Relaxed crystal structures

In3TaO7 (P-1), relaxed in HSE06:
{"group": "P-1", "cell": {"a": 6.196, "b": 6.211, "c": 7.41, "alpha": 88.45, "beta": 74.33, "gamma": 81.29}, "sites": [["In", "2i", 0.0047, 0.5356, 0.2536], ["In", "2i", 0.4499, 0.2633, 0.9066], ["In", "2i", 0.4683, 0.2805, 0.3795], ["Ta", "1a", 0, 0, 0], ["Ta", "1b", 0, 0, 0.5], ["O", "2i", 0.0557, 0.902, 0.236], ["O", "2i", 0.0567, 0.2914, 0.0307], ["O", "2i", 0.0976, 0.2896, 0.4394], ["O", "2i", 0.3127, 0.895, 0.4858], ["O", "2i", 0.3419, 0.4328, 0.6722], ["O", "2i", 0.3545, 0.4813, 0.1593], ["O", "2i", 0.3576, 0.9333, 0.8907]]}

Ac3UO7 (Cmcm), relaxed in HSE06:
{"group": "Cmcm", "cell": {"a": 8.076, "b": 11.536, "c": 8.24}, "sites": [["Ac", "4a", 0, 0, 0], ["Ac", "8g", 0.235, 0.2644, 0.25], ["U", "4b", 0, 0.5, 0], ["O", "4c", 0, 0.1332, 0.25], ["O", "4c", 0, 0.4296, 0.25], ["O", "4c", 0, 0.8709, 0.25], ["O", "16h", 0.1958, 0.3789, 0.5264]]}

Bi3SbO7 (P-1), relaxed in HSE06:
{"group": "P-1", "cell": {"a": 6.658, "b": 7.092, "c": 7.598, "alpha": 73.39, "beta": 89.07, "gamma": 75.4}, "sites": [["Bi", "2i", 0.2626, 0.5514, 0.3616], ["Bi", "2i", 0.2653, 0.5026, 0.8751], ["Bi", "2i", 0.4949, 0.0055, 0.2567], ["Sb", "1a", 0, 0, 0], ["Sb", "1b", 0, 0, 0.5], ["O", "2i", 0.0939, 0.9288, 0.2684], ["O", "2i", 0.1096, 0.7054, 0.6195], ["O", "2i", 0.1238, 0.7055, 0.0364], ["O", "2i", 0.2743, 0.0514, 0.5253], ["O", "2i", 0.2693, 0.0553, 0.9392], ["O", "2i", 0.4713, 0.3782, 0.1854], ["O", "2i", 0.4719, 0.3368, 0.6393]]}

Ga3O3(PO4) (R3m), relaxed in HSE06:
{"group": "R3m", "cell": {"a": 7.918, "c": 6.74}, "sites": [["Ga", "9b", 0.1299, 0.8701, 0], ["P", "3a", 0, 0, 0.5888], ["O", "3a", 0, 0, 0.8225], ["O", "9b", 0.2072, 0.7928, 0.7718], ["O", "9b", 0.2271, 0.7729, 0.1951]]}
